Relaxed structures: P6/mmm LaCu2(10-11) on P63mc GaN(10-10)

3 cells of LaCu2(10-11) on 4 of GaN(10-10), with [01-1-1] along [2-42-3]; the film is strained by −0.9% and −3.0% in the plane and +3.0% along its normal. The learned potential PET-MAD placed the film on the substrate, for up to three pairs of terminations. DFT then relaxed up to 6 Å on each side of the interface, with the rest of the substrate held and the rest of the film rigid, and the same atoms of each slab alone.

The strained slab of P6/mmm LaCu2(10-11) alone (30 Cu and 15 La atoms), relaxed in r2SCAN+rVV10:
45
Lattice="6.3647 5.1828 0 -6.3647 5.1828 0 0 0 25.6" pbc="T T F"
La 1.031 4.913 7.246
La 5.28 4.916 7.247
La -3.212 4.916 7.251
Cu -1.09 2.887 7.47
Cu 3.156 2.889 7.47
Cu 1.034 8.066 7.461
Cu 1.034 1.837 7.949
Cu -1.088 7.017 7.948
Cu 3.154 7.011 7.939
Cu -5.33 4.887 9.346
Cu -1.087 4.886 9.345
Cu 3.156 4.885 9.341
La -1.088 1.913 10.208
La -3.209 7.096 10.209
La 1.036 7.098 10.206
Cu -3.208 4.089 10.369
Cu 1.035 4.087 10.366
Cu -1.087 9.268 10.365
Cu 1.033 2.507 12.332
Cu -1.088 7.69 12.332
Cu 3.155 7.69 12.332
La -5.331 4.68 12.795
La -1.088 4.68 12.795
La 3.155 4.68 12.795
Cu -1.088 1.671 13.258
Cu -3.21 6.854 13.258
Cu 1.033 6.854 13.258
Cu -3.21 5.274 15.212
Cu 1.033 5.274 15.212
Cu 5.276 5.274 15.212
La 1.031 2.249 15.368
La -1.091 7.432 15.368
La 3.152 7.432 15.368
Cu -5.331 4.468 16.245
Cu -1.088 4.468 16.245
Cu 3.155 4.468 16.245
Cu -1.093 2.319 17.603
Cu -3.215 7.502 17.603
Cu 1.029 7.502 17.603
Cu 1.027 1.282 18.106
Cu -1.094 6.465 18.106
Cu 3.149 6.465 18.106
La -3.217 4.43 18.326
La 1.026 4.43 18.326
La 5.269 4.43 18.326
